Relaxed point defects in NbO3BeLi (P3m1)

Each is one defect in a periodic cell, named by the atoms that it adds and removes. Nearby atoms may have rearranged, and its site needn't be the most stable one. Unless it was free, the lattice is the bulk crystal's, which may come from another functional.

Nb in place of one Li atom (Be16Li15Nb17O48, charge -1, atomic moments summing to 0.8 μB), loosely relaxed in r2SCAN:
96
Lattice="0 -9.8591 0 -5.6922 -4.9296 -7.4879 5.6922 -4.9296 -7.4879" pbc="T T T"
Nb 0.005 -18.097 -14.948
O 0.015 -14.794 -13.603
O -0.007 -9.882 -13.617
Be -1.45 -17.23 -11.994
Be 1.422 -17.167 -12.041
Be 0.002 -14.767 -12.005
Be 1.428 -12.364 -12.009
Be -1.439 -12.336 -12.041
Be -0.06 -9.903 -12.04
O -1.421 -15.602 -11.451
O 1.429 -15.588 -11.48
O 0.006 -13.146 -11.455
O -1.428 -10.681 -11.461
O 1.436 -10.696 -11.484
O 0.001 -8.201 -11.485
Li -2.863 -16.42 -10.06
Li -0.074 -16.298 -10.07
Li 2.889 -16.314 -10.058
Li -1.448 -13.957 -10.067
Li -0.059 -11.603 -10.069
Li 2.926 -11.64 -10.068
Li -2.857 -11.517 -10.071
Li -1.529 -9.04 -10.07
Li 1.424 -13.966 -10.043
Nb 1.464 -9.009 -9.965
O 1.351 -7.143 -8.978
O 2.998 -10.061 -8.944
O -0.114 -9.94 -8.881
O -1.427 -7.391 -8.864
O 4.236 -7.424 -8.866
O -2.85 -14.797 -8.837
O -0.014 -14.732 -8.837
O 2.854 -14.75 -8.843
O 4.314 -12.361 -8.837
O -4.26 -12.336 -8.832
O -1.439 -12.334 -8.829
O 1.427 -12.328 -8.85
O -2.855 -9.866 -8.835
O -4.272 -7.405 -8.839
Nb 2.724 -8.286 -7.577
Nb -2.849 -13.156 -7.462
Nb 0.007 -13.127 -7.453
Nb 2.862 -13.144 -7.455
Nb -4.265 -10.682 -7.464
Nb 1.423 -10.686 -7.477
Nb 4.295 -10.696 -7.452
Nb -2.837 -8.215 -7.467
Nb 0.01 -8.223 -7.504
Nb 5.674 -8.235 -7.466
Nb -4.282 -5.766 -7.467
Nb -1.41 -5.75 -7.469
Nb 4.239 -5.773 -7.468
Nb 1.42 -5.733 -7.457
Nb -1.431 -10.69 -7.45
O -4.262 -12.327 -6.13
O -1.427 -12.33 -6.109
O 1.439 -12.336 -6.103
O 4.288 -12.333 -6.103
O -2.844 -9.852 -6.12
O -0.008 -9.858 -6.119
O 2.845 -9.865 -6.129
O -4.266 -7.405 -6.127
O -1.428 -7.377 -6.122
O 1.414 -7.402 -6.135
O 4.291 -7.391 -6.128
O -2.843 -4.945 -6.135
O 0.002 -4.913 -6.114
O 2.85 -4.922 -6.11
Be -2.77 -4.986 -4.557
Be -1.384 -12.305 -4.503
Be 1.431 -12.318 -4.503
Be 0.012 -9.856 -4.517
Be -2.836 -9.84 -4.515
Be 2.841 -9.85 -4.529
Be -1.392 -7.405 -4.531
Be 1.431 -7.406 -4.533
Be 0.026 -4.936 -4.516
Be 2.835 -4.935 -4.513
O -1.42 -10.678 -3.961
O 1.426 -10.68 -3.961
O -2.837 -8.219 -3.971
O 0.008 -8.219 -3.969
O 2.846 -8.217 -3.97
O -1.399 -5.758 -3.986
O 1.43 -5.752 -3.967
O -2.822 -3.275 -4.002
O 0.01 -3.284 -3.954
O 2.852 -3.283 -3.951
Li 0 -11.508 -2.564
Li -1.39 -9.046 -2.57
Li 1.425 -9.048 -2.582
Li 0.025 -6.593 -2.575
Li -1.298 -4.139 -2.576
Li 1.428 -4.105 -2.569
O 0 -9.878 -1.352
O 0.034 -4.952 -1.355

Nb in place of one Be atom (Be15Li16Nb17O48, charge +1, atomic moments summing to 1.9 μB), loosely relaxed in r2SCAN:
96
Lattice="0 -9.8591 0 -5.6922 -4.9296 -7.4879 5.6922 -4.9296 -7.4879" pbc="T T T"
Nb 0.001 -18.068 -14.971
Nb 0.002 -13.146 -14.951
O 0 -9.856 -13.684
O 0.002 -14.785 -13.622
Be -1.462 -17.101 -12.011
Be 1.463 -17.101 -12.01
Be 0.001 -14.743 -12.006
Be -1.542 -12.419 -12.008
Be 1.544 -12.419 -12.008
Nb 0.002 -9.856 -11.639
O -1.469 -15.534 -11.476
O 1.47 -15.534 -11.476
O 0.001 -13.126 -11.461
O -1.736 -10.857 -11.401
O 1.739 -10.859 -11.402
O 0 -7.847 -11.408
Li -2.903 -16.38 -10.08
Li 2.907 -16.38 -10.08
Li -1.477 -14.027 -10.078
Li 1.481 -14.026 -10.078
Li -2.924 -11.54 -10.056
Li 2.927 -11.538 -10.056
Li 0.002 -16.364 -10.044
Li -1.724 -8.868 -9.952
Li 1.728 -8.866 -9.952
Li 0.002 -11.847 -9.947
O 0.001 -9.864 -8.99
O -2.847 -14.789 -8.832
O 0.003 -14.785 -8.837
O 2.851 -14.79 -8.832
O -1.436 -12.358 -8.838
O 1.44 -12.358 -8.837
O -4.273 -12.32 -8.836
O 4.275 -12.319 -8.835
O -2.877 -9.857 -8.839
O 2.881 -9.856 -8.839
O -4.27 -7.399 -8.835
O -1.443 -7.37 -8.84
O 1.447 -7.37 -8.84
O 4.274 -7.398 -8.835
Nb 0.001 -13.156 -7.466
Nb -2.845 -13.143 -7.467
Nb 2.848 -13.146 -7.466
Nb -4.263 -10.672 -7.468
Nb -1.425 -10.686 -7.517
Nb 1.424 -10.683 -7.517
Nb 4.267 -10.67 -7.467
Nb -2.851 -8.218 -7.468
Nb 0.001 -8.216 -7.518
Nb 2.854 -8.217 -7.467
Nb -4.267 -5.753 -7.482
Nb -1.416 -5.752 -7.472
Nb 1.42 -5.751 -7.471
Nb 4.267 -5.753 -7.482
O -1.416 -12.315 -6.152
O 1.42 -12.315 -6.153
O -2.821 -9.865 -6.158
O 0.001 -9.863 -6.184
O 2.824 -9.864 -6.158
O -1.41 -7.405 -6.157
O 1.413 -7.404 -6.157
O -4.264 -12.313 -6.136
O 4.267 -12.312 -6.136
O -4.262 -7.397 -6.131
O 4.266 -7.396 -6.13
O -2.837 -4.93 -6.137
O 0.002 -4.93 -6.145
O 2.841 -4.932 -6.136
Be -1.405 -12.322 -4.527
Be 1.405 -12.321 -4.528
Be -2.795 -9.857 -4.532
Be 0 -9.88 -4.546
Be 2.796 -9.857 -4.533
Be -1.38 -7.426 -4.534
Be 1.381 -7.426 -4.534
Be -2.702 -4.974 -4.522
Be 2.703 -4.973 -4.522
Be 0.001 -4.948 -4.524
O -1.404 -10.7 -3.994
O 1.405 -10.699 -3.994
O -2.779 -8.271 -3.994
O 2.78 -8.27 -3.994
O 0 -8.243 -3.997
O -1.353 -5.763 -3.989
O 1.355 -5.763 -3.989
O -2.844 -3.288 -3.977
O 0.001 -3.292 -3.985
O 2.845 -3.287 -3.977
Li 0.002 -11.491 -2.604
Li -1.397 -9.037 -2.607
Li 1.4 -9.038 -2.607
Li 0.001 -6.559 -2.603
Li -1.351 -4.095 -2.586
Li 1.356 -4.096 -2.586
O 0.002 -9.859 -1.358
O 0.003 -4.927 -1.336

Nb in place of one Be atom (Be15Li16Nb17O48, charge +3), loosely relaxed in r2SCAN:
96
Lattice="0 -9.8591 0 -5.6922 -4.9296 -7.4879 5.6922 -4.9296 -7.4879" pbc="T T T"
Nb 0.001 -13.146 -14.953
O 0.005 -9.854 -13.673
O 0.002 -14.79 -13.625
Be -1.604 -17.098 -12.042
Be 1.606 -17.098 -12.042
Be 0 -14.821 -12.015
Be -1.489 -12.557 -12.036
Be 1.488 -12.549 -12.034
Nb -0.002 -9.867 -11.792
O -1.462 -15.589 -11.476
O 1.462 -15.59 -11.475
O -0.001 -13.174 -11.471
O -1.584 -10.775 -11.361
O 1.574 -10.786 -11.362
O -0.001 -8.045 -11.36
Li -2.914 -16.375 -10.062
Li 2.919 -16.373 -10.061
Li -1.472 -14.05 -10.051
Li 1.477 -14.05 -10.052
Li -2.927 -11.544 -10.057
Li 2.93 -11.542 -10.058
Li 0.002 -16.373 -10.036
Li 0.004 -11.856 -9.919
Li -1.716 -8.868 -9.919
Li 1.72 -8.866 -9.918
O 0.003 -9.86 -8.98
O -2.846 -14.791 -8.832
O 0.002 -14.791 -8.831
O 2.852 -14.79 -8.832
O -1.436 -12.356 -8.839
O 1.442 -12.356 -8.838
O -4.268 -12.319 -8.842
O 4.273 -12.318 -8.841
O -2.876 -9.857 -8.836
O 2.88 -9.856 -8.836
O -4.269 -7.398 -8.834
O -1.44 -7.367 -8.838
O 1.445 -7.367 -8.837
O 4.274 -7.398 -8.834
Nb 0.003 -13.155 -7.466
Nb -2.842 -13.147 -7.472
Nb 2.844 -13.147 -7.471
Nb -4.268 -10.674 -7.47
Nb -1.418 -10.681 -7.513
Nb 1.42 -10.682 -7.513
Nb 4.273 -10.674 -7.469
Nb -2.848 -8.215 -7.464
Nb 0.002 -8.215 -7.511
Nb 2.851 -8.215 -7.464
Nb -4.247 -5.762 -7.496
Nb -1.418 -5.752 -7.468
Nb 1.42 -5.75 -7.468
Nb 4.252 -5.763 -7.494
O -1.418 -12.312 -6.155
O 1.421 -12.312 -6.154
O -2.828 -9.865 -6.157
O 0.002 -9.857 -6.185
O 2.831 -9.865 -6.157
O -1.413 -7.4 -6.156
O 1.416 -7.4 -6.156
O -4.272 -12.328 -6.132
O 4.276 -12.328 -6.132
O -4.271 -7.384 -6.124
O 4.274 -7.384 -6.123
O -2.853 -4.931 -6.13
O 0.001 -4.929 -6.142
O 2.857 -4.931 -6.129
Be 0 -9.854 -4.551
Be -2.617 -4.86 -4.553
Be 2.622 -4.864 -4.55
Be -1.364 -12.286 -4.534
Be 1.366 -12.288 -4.533
Be -2.782 -9.86 -4.536
Be 2.782 -9.862 -4.536
Be -1.387 -7.413 -4.543
Be 1.386 -7.413 -4.543
Be 0.001 -4.927 -4.524
O -1.404 -10.682 -3.994
O 1.404 -10.682 -3.993
O -2.818 -8.255 -3.993
O 2.817 -8.256 -3.993
O -0.001 -8.216 -3.998
O -1.386 -5.737 -3.987
O 1.384 -5.737 -3.988
O -2.827 -3.279 -3.986
O 0 -3.275 -3.986
O 2.826 -3.277 -3.986
Li 0.002 -11.472 -2.599
Li -1.39 -9.035 -2.608
Li 1.394 -9.036 -2.609
Li 0.001 -6.557 -2.604
Li -1.339 -4.083 -2.562
Li 1.344 -4.084 -2.563
O 0.002 -9.86 -1.354
O 0.002 -4.926 -1.331
Nb 0.002 -8.188 -0.015

Nb in place of one Be atom (Be15Li16Nb17O48, charge -3), loosely relaxed in r2SCAN:
96
Lattice="0 -9.8591 0 -5.6922 -4.9296 -7.4879 5.6922 -4.9296 -7.4879" pbc="T T T"
Nb -0.001 -12.936 -14.774
O 0.002 -9.682 -13.749
O -0.003 -14.745 -13.617
Nb 0.003 -11.434 -12.754
Be -1.361 -17.2 -12.005
Be 1.354 -17.192 -12.007
Be -0.015 -14.725 -12.002
Be 1.996 -12.384 -11.859
Be -1.93 -12.437 -11.83
O -1.482 -15.567 -11.47
O 1.469 -15.551 -11.47
O -1.731 -10.875 -11.404
O 1.739 -10.864 -11.404
O 0 -7.941 -11.381
O -0.057 -13.203 -11.304
Li -1.333 -9.059 -10.251
Li 1.33 -9.051 -10.25
Li -2.836 -16.467 -10.067
Li 2.836 -16.461 -10.067
Li -0.002 -16.42 -10.058
Li -1.396 -14.039 -10.053
Li 1.382 -14.024 -10.065
Li -0.006 -11.582 -10.034
Li -2.96 -11.398 -10.004
Li 2.965 -11.391 -9.998
O -2.754 -14.749 -8.902
O 2.751 -14.749 -8.904
O -4.252 -12.26 -8.869
O 1.417 -12.312 -8.856
O 4.254 -12.259 -8.87
O 0 -9.851 -8.891
O -2.844 -9.824 -8.861
O 2.845 -9.824 -8.86
O -0.001 -14.797 -8.828
O -1.419 -12.312 -8.848
O -4.279 -7.357 -8.849
O -1.428 -7.371 -8.836
O 1.426 -7.371 -8.841
O 4.279 -7.357 -8.848
Nb -4.309 -5.62 -7.604
Nb 4.309 -5.623 -7.602
Nb -2.843 -13.114 -7.491
Nb 0.001 -13.137 -7.483
Nb 2.842 -13.112 -7.494
Nb -1.423 -10.663 -7.5
Nb 1.419 -10.663 -7.5
Nb -4.273 -10.615 -7.481
Nb 4.27 -10.616 -7.481
Nb 0 -8.201 -7.493
Nb 2.857 -8.203 -7.451
Nb -1.446 -5.746 -7.467
Nb 1.445 -5.746 -7.469
Nb -2.861 -8.205 -7.45
O 1.415 -12.315 -6.151
O 0 -9.856 -6.152
O -2.871 -4.897 -6.151
O 2.872 -4.898 -6.154
O -4.264 -12.268 -6.148
O -1.413 -12.314 -6.15
O 4.261 -12.27 -6.149
O -2.787 -9.891 -6.131
O 2.787 -9.89 -6.133
O -1.391 -7.387 -6.123
O 1.393 -7.388 -6.126
O 0 -4.913 -6.142
O -4.057 -7.759 -5.788
O 4.052 -7.739 -5.803
Be -1.426 -12.352 -4.523
Be 1.426 -12.357 -4.524
Be -2.783 -9.915 -4.508
Be 0 -9.917 -4.528
Be 2.777 -9.922 -4.508
Be -1.296 -7.426 -4.508
Be 1.317 -7.43 -4.51
Be 2.776 -4.956 -4.527
Be -2.769 -4.941 -4.527
Be 0.003 -4.935 -4.516
O -1.391 -10.742 -3.992
O 1.387 -10.747 -3.993
O 0.006 -8.246 -3.999
O -1.349 -5.76 -3.997
O 1.353 -5.764 -4
O -2.827 -3.3 -3.986
O 0 -3.304 -3.992
O 2.828 -3.307 -3.987
O 2.593 -8.339 -3.852
O -2.582 -8.328 -3.849
Li 0.001 -11.529 -2.594
Li -1.403 -9.01 -2.569
Li 1.408 -9.012 -2.57
Li 0.005 -6.492 -2.578
Li -1.37 -4.052 -2.515
Li 1.375 -4.054 -2.515
O -0.001 -9.712 -1.494
O -0.001 -4.968 -1.403
Nb -0.001 -8.102 -0.032

Nb in place of one Be atom (Be15Li16Nb17O48, charge +2, atomic moments summing to 0.9 μB), loosely relaxed in r2SCAN:
96
Lattice="0 -9.8591 0 -5.6922 -4.9296 -7.4879 5.6922 -4.9296 -7.4879" pbc="T T T"
Nb -0.003 -13.14 -14.952
O -0.005 -9.856 -13.652
O 0.001 -14.786 -13.624
Be -1.542 -17.108 -12.026
Be 1.523 -17.098 -12.022
Be -0.013 -14.773 -12.01
Be 1.512 -12.498 -12.024
Be -1.509 -12.436 -12.013
Nb 0.091 -9.833 -11.673
O -1.471 -15.552 -11.477
O 1.458 -15.564 -11.472
O 0.002 -13.144 -11.465
O 1.671 -10.872 -11.415
O -1.636 -10.785 -11.386
O -0.06 -7.931 -11.407
Li -2.916 -16.373 -10.073
Li 2.915 -16.366 -10.063
Li -1.486 -14.035 -10.069
Li 1.477 -14.042 -10.063
Li 2.938 -11.556 -10.055
Li -2.918 -11.533 -10.062
Li -0.01 -16.362 -10.043
Li -0.019 -11.868 -9.931
Li -1.738 -8.874 -9.946
Li 1.751 -8.846 -9.912
O 0.011 -9.859 -9.021
O -2.852 -14.791 -8.829
O -0.001 -14.787 -8.834
O 2.853 -14.788 -8.829
O -1.444 -12.36 -8.836
O 1.438 -12.355 -8.843
O -4.275 -12.323 -8.834
O 4.277 -12.324 -8.834
O -2.881 -9.859 -8.839
O 2.883 -9.858 -8.841
O -4.27 -7.396 -8.833
O -1.442 -7.37 -8.844
O 1.444 -7.363 -8.841
O 4.272 -7.396 -8.835
Nb 0 -13.154 -7.464
Nb -5.688 -13.132 -7.483
Nb -2.853 -13.149 -7.468
Nb 2.841 -13.144 -7.471
Nb -4.267 -10.68 -7.467
Nb -1.417 -10.679 -7.522
Nb 1.42 -10.681 -7.519
Nb 4.269 -10.675 -7.469
Nb -2.845 -8.219 -7.468
Nb -0.001 -8.222 -7.521
Nb 2.853 -8.211 -7.464
Nb -4.266 -5.754 -7.483
Nb -1.422 -5.754 -7.471
Nb 4.264 -5.758 -7.479
Nb 1.42 -5.748 -7.469
O -1.422 -12.314 -6.154
O 1.417 -12.311 -6.157
O -2.824 -9.868 -6.16
O 0 -9.861 -6.188
O 2.825 -9.862 -6.161
O -1.41 -7.406 -6.159
O 1.41 -7.403 -6.159
O -4.272 -12.32 -6.127
O 4.263 -12.316 -6.139
O -4.262 -7.399 -6.133
O 4.268 -7.389 -6.125
O -2.844 -4.936 -6.13
O -0.001 -4.932 -6.145
O 2.846 -4.928 -6.135
Be 0.005 -9.869 -4.55
Be -1.381 -12.306 -4.534
Be 1.391 -12.308 -4.531
Be -2.789 -9.865 -4.536
Be 2.793 -9.849 -4.536
Be -1.379 -7.429 -4.54
Be 1.391 -7.415 -4.537
Be -2.652 -4.929 -4.536
Be 0.012 -4.942 -4.525
Be 2.706 -4.93 -4.53
O -1.408 -10.7 -3.994
O 1.404 -10.686 -3.995
O -2.793 -8.275 -3.994
O 0.002 -8.233 -3.997
O 2.803 -8.245 -3.991
O -1.364 -5.759 -3.986
O 1.382 -5.754 -3.988
O -2.866 -3.304 -3.981
O -0.006 -3.288 -3.987
O 2.825 -3.275 -3.983
Li 0.003 -11.48 -2.599
Li -1.392 -9.038 -2.605
Li 1.394 -9.032 -2.606
Li 0.006 -6.563 -2.602
Li -1.334 -4.093 -2.569
Li 1.351 -4.09 -2.582
O 0 -9.859 -1.35
O 0.003 -4.928 -1.334

Nb in place of one Be atom (Be15Li16Nb17O48, charge -2, atomic moments summing to 0.9 μB), loosely relaxed in r2SCAN:
96
Lattice="0 -9.8591 0 -5.6922 -4.9296 -7.4879 5.6922 -4.9296 -7.4879" pbc="T T T"
Nb -0.053 -12.984 -14.79
O 0.016 -9.69 -13.715
O -0.008 -14.741 -13.597
Nb -0.056 -11.422 -12.667
Be -1.378 -17.229 -11.999
Be 1.348 -17.182 -12
Be -0.095 -14.765 -11.984
Be 2.136 -12.171 -12.008
Be -1.837 -12.602 -11.783
O -1.512 -15.604 -11.47
O 1.439 -15.52 -11.471
O -1.731 -10.909 -11.372
O 1.742 -10.786 -11.4
O 0.003 -7.948 -11.384
O -0.274 -13.222 -11.329
Li -1.319 -9.075 -10.267
Li 1.316 -9.06 -10.274
Li -2.843 -16.481 -10.08
Li 0.009 -16.431 -10.061
Li 2.839 -16.446 -10.067
Li 1.39 -13.978 -10.103
Li -1.438 -14.09 -10.013
Li -0.054 -11.582 -9.997
Li -2.955 -11.43 -10.011
Li 2.944 -11.405 -9.985
O -2.799 -14.769 -8.865
O 2.782 -14.753 -8.901
O 1.419 -12.32 -8.865
O 4.271 -12.272 -8.858
O 0.003 -9.864 -8.89
O -2.843 -9.835 -8.854
O 2.859 -9.834 -8.852
O -1.409 -7.374 -8.861
O 0.005 -14.79 -8.842
O -4.25 -12.265 -8.847
O -1.428 -12.321 -8.833
O -4.286 -7.364 -8.818
O 1.434 -7.374 -8.846
O 4.281 -7.354 -8.823
Nb 4.325 -5.639 -7.563
Nb -2.835 -13.122 -7.477
Nb 0.008 -13.143 -7.479
Nb 2.85 -13.129 -7.496
Nb -1.421 -10.663 -7.49
Nb 1.423 -10.672 -7.503
Nb -4.269 -10.61 -7.47
Nb 4.273 -10.624 -7.474
Nb -2.82 -8.199 -7.5
Nb 0.009 -8.205 -7.509
Nb 2.837 -8.209 -7.456
Nb -4.275 -5.673 -7.514
Nb -1.416 -5.745 -7.477
Nb 1.446 -5.746 -7.477
O 1.424 -12.323 -6.158
O 4.267 -12.283 -6.156
O 0.005 -9.856 -6.158
O 2.875 -4.91 -6.152
O -4.259 -12.266 -6.142
O -1.408 -12.309 -6.143
O 2.788 -9.9 -6.138
O -2.809 -9.84 -6.136
O -1.372 -7.392 -6.145
O 1.386 -7.395 -6.137
O -2.832 -4.89 -6.135
O 0.014 -4.919 -6.145
O -3.984 -7.384 -5.975
O 4.025 -7.717 -5.837
Be 1.418 -12.372 -4.526
Be -1.424 -12.333 -4.516
Be 2.742 -9.95 -4.508
Be -2.81 -9.889 -4.517
Be -0.01 -9.916 -4.531
Be -1.262 -7.418 -4.524
Be 1.339 -7.446 -4.511
Be 2.777 -4.995 -4.519
Be -2.748 -4.878 -4.511
Be 0.011 -4.94 -4.518
O 1.368 -10.767 -3.992
O -1.411 -10.715 -3.99
O -0.001 -8.256 -3.994
O -1.344 -5.762 -4
O 1.354 -5.78 -3.995
O -2.818 -3.271 -3.979
O -0.001 -3.307 -3.986
O 2.827 -3.327 -3.986
O 2.578 -8.381 -3.863
O -2.637 -8.278 -3.921
Li 0.022 -11.516 -2.583
Li -1.403 -9.017 -2.59
Li 1.402 -9.031 -2.562
Li 0.013 -6.495 -2.573
Li -1.363 -4.05 -2.514
Li 1.388 -4.068 -2.534
O 0.042 -9.749 -1.444
O 0.009 -4.957 -1.377
Nb 0.013 -8.122 -0.02

Nb in place of one O atom (Be16Li16Nb17O47, charge +1), loosely relaxed in r2SCAN:
96
Lattice="0 -9.8591 0 -5.6922 -4.9296 -7.4879 5.6922 -4.9296 -7.4879" pbc="T T T"
O 0.001 -14.798 -13.611
Nb -0.001 -10.87 -12.778
Be -0.02 -8.433 -12.75
Be 0 -14.767 -12.003
Be -1.576 -17.094 -11.899
Be 1.57 -17.1 -11.907
Be -1.647 -12.457 -11.909
Be 1.648 -12.456 -11.911
O -1.474 -15.537 -11.453
O 1.471 -15.539 -11.454
O -0.001 -13.094 -11.453
O -1.656 -10.788 -11.439
O 1.658 -10.792 -11.442
O -0.003 -7.934 -11.353
Li -1.404 -9.084 -10.142
Li 1.404 -9.081 -10.144
Li -2.921 -16.445 -10.029
Li 0.003 -16.412 -10.025
Li 2.919 -16.447 -10.033
Li -1.44 -14.029 -10.028
Li 1.444 -14.026 -10.029
Li 0.001 -11.576 -9.989
Li -2.925 -11.497 -10.04
Li 2.93 -11.492 -10.04
O -2.803 -14.773 -8.867
O 0.002 -14.802 -8.853
O 2.807 -14.774 -8.868
O 0.003 -9.897 -8.861
O -4.282 -7.482 -8.879
O 4.283 -7.483 -8.879
O -4.255 -12.354 -8.841
O 4.258 -12.356 -8.841
O -1.43 -12.349 -8.829
O 1.434 -12.349 -8.828
O -2.857 -9.897 -8.825
O 2.863 -9.899 -8.823
O -1.43 -7.429 -8.848
O 1.431 -7.429 -8.849
Nb -4.226 -5.787 -7.558
Nb 4.228 -5.788 -7.559
Nb -2.851 -13.176 -7.462
Nb 0 -13.166 -7.471
Nb 2.853 -13.177 -7.461
Nb -4.283 -10.722 -7.45
Nb -1.424 -10.71 -7.475
Nb 1.426 -10.709 -7.474
Nb -2.844 -8.248 -7.484
Nb 0.001 -8.25 -7.494
Nb 2.842 -8.248 -7.484
Nb -1.41 -5.777 -7.489
Nb 1.411 -5.778 -7.488
Nb 4.284 -10.726 -7.447
O 0.001 -9.881 -6.155
O -1.416 -7.422 -6.161
O 1.417 -7.422 -6.16
O -2.802 -4.965 -6.161
O 0.001 -4.95 -6.154
O 2.803 -4.965 -6.161
O -4.336 -12.386 -6.059
O 4.343 -12.392 -6.052
O -1.424 -12.346 -6.142
O 1.427 -12.346 -6.142
O -2.842 -9.883 -6.141
O 2.845 -9.883 -6.141
O -4.279 -7.385 -6.094
O 4.28 -7.386 -6.093
Be -1.395 -12.341 -4.518
Be 1.392 -12.34 -4.518
Be -2.781 -9.88 -4.515
Be -0.001 -9.89 -4.529
Be 2.779 -9.878 -4.515
Be -1.36 -7.41 -4.534
Be 1.359 -7.409 -4.533
Be -2.751 -4.956 -4.535
Be 2.749 -4.956 -4.534
Be -0.001 -4.95 -4.527
O -1.405 -10.708 -3.99
O 1.403 -10.707 -3.99
O -2.752 -8.279 -3.971
O 2.75 -8.277 -3.971
O -0.001 -8.234 -3.996
O -1.373 -5.766 -3.99
O 1.371 -5.766 -3.991
O -2.826 -3.27 -3.971
O -0.001 -3.305 -3.992
O 2.822 -3.267 -3.969
Li 0 -11.544 -2.618
Li -1.408 -9.046 -2.606
Li 1.409 -9.045 -2.607
Li 0.001 -6.581 -2.584
Li -1.406 -4.131 -2.595
Li 1.409 -4.13 -2.594
O 0.002 -9.929 -1.411
O 0 -4.985 -1.338
Nb 0.003 -8.319 -0.029
Nb -0.001 -3.323 -0.006

Nb in place of one O atom (Be16Li16Nb17O47, charge +3, atomic moments summing to 1.8 μB), relaxed in r2SCAN:
96
Lattice="0 -9.8591 0 -5.6922 -4.9296 -7.4879 5.6922 -4.9296 -7.4879" pbc="T T T"
Nb 0.001 -18.115 -14.951
O 0.001 -14.799 -13.634
Nb -0.001 -10.886 -12.759
Be 1.504 -12.95 -12.102
Be -1.507 -12.95 -12.103
Be -1.436 -17.233 -11.999
Be 1.435 -17.233 -11.998
Be -0.001 -14.998 -12.029
O -1.45 -15.608 -11.497
O 1.448 -15.608 -11.497
O -0.001 -13.226 -11.499
O -1.362 -10.32 -11.323
O 1.362 -10.319 -11.327
O -0.001 -8.025 -11.316
Be 0.001 -9.485 -10.73
Li -2.916 -16.392 -10.11
Li 2.917 -16.391 -10.11
Li -2.864 -11.5 -10.113
Li 2.867 -11.499 -10.112
Li 0.001 -16.444 -10.03
Li -1.455 -14.087 -10.012
Li 1.457 -14.086 -10.012
Li -0.001 -11.745 -9.993
Li -1.897 -8.823 -10.024
Li 1.9 -8.822 -10.025
O 0.001 -9.804 -9.035
O -2.825 -14.779 -8.861
O 2.828 -14.779 -8.863
O -1.434 -12.342 -8.872
O 1.436 -12.342 -8.871
O -4.28 -7.431 -8.877
O 4.281 -7.431 -8.878
O 0.001 -14.802 -8.844
O -4.278 -12.346 -8.836
O 4.28 -12.345 -8.835
O -2.891 -9.864 -8.846
O 2.894 -9.864 -8.846
O -1.455 -7.383 -8.844
O 1.456 -7.383 -8.844
Nb -4.248 -5.754 -7.562
Nb 4.247 -5.754 -7.563
Nb -2.849 -13.148 -7.484
Nb 0 -13.148 -7.496
Nb 2.85 -13.148 -7.484
Nb -4.275 -10.704 -7.48
Nb -1.423 -10.679 -7.539
Nb 1.424 -10.679 -7.539
Nb 4.275 -10.704 -7.479
Nb -2.847 -8.223 -7.484
Nb 0 -8.217 -7.527
Nb 2.846 -8.223 -7.485
Nb -1.422 -5.756 -7.48
Nb 1.423 -5.755 -7.479
O -1.412 -12.307 -6.188
O 1.413 -12.307 -6.187
O -2.835 -9.871 -6.17
O 0.001 -9.858 -6.209
O 2.836 -9.871 -6.17
O -1.42 -7.412 -6.173
O 1.421 -7.412 -6.173
O -2.858 -4.939 -6.162
O 0.001 -4.931 -6.163
O 2.861 -4.94 -6.161
O -4.277 -12.349 -6.139
O 4.279 -12.349 -6.139
O -4.284 -7.39 -6.064
O 4.285 -7.39 -6.065
Be -1.387 -12.316 -4.557
Be 1.386 -12.317 -4.556
Be -0.001 -9.858 -4.571
Be -1.385 -7.383 -4.556
Be 1.383 -7.383 -4.557
Be 0 -4.929 -4.551
Be -2.759 -9.96 -4.55
Be 2.757 -9.961 -4.55
Be -2.782 -4.817 -4.542
Be 2.781 -4.817 -4.541
O -1.392 -10.693 -4.017
O 1.39 -10.693 -4.017
O -2.822 -8.31 -3.991
O 2.82 -8.309 -3.991
O -0.001 -8.201 -4.018
O -1.444 -5.748 -4.008
O 1.443 -5.748 -4.008
O -0.001 -3.3 -4.015
O -2.786 -3.229 -4.009
O 2.785 -3.23 -4.008
Li 0.001 -11.498 -2.652
Li -1.392 -9.024 -2.626
Li 1.394 -9.025 -2.626
Li 0.001 -6.597 -2.595
Li -1.316 -4.115 -2.622
Li 1.318 -4.115 -2.622
O 0.002 -9.879 -1.398
O 0.001 -4.955 -1.349
Nb -0.001 -3.308 -0.018
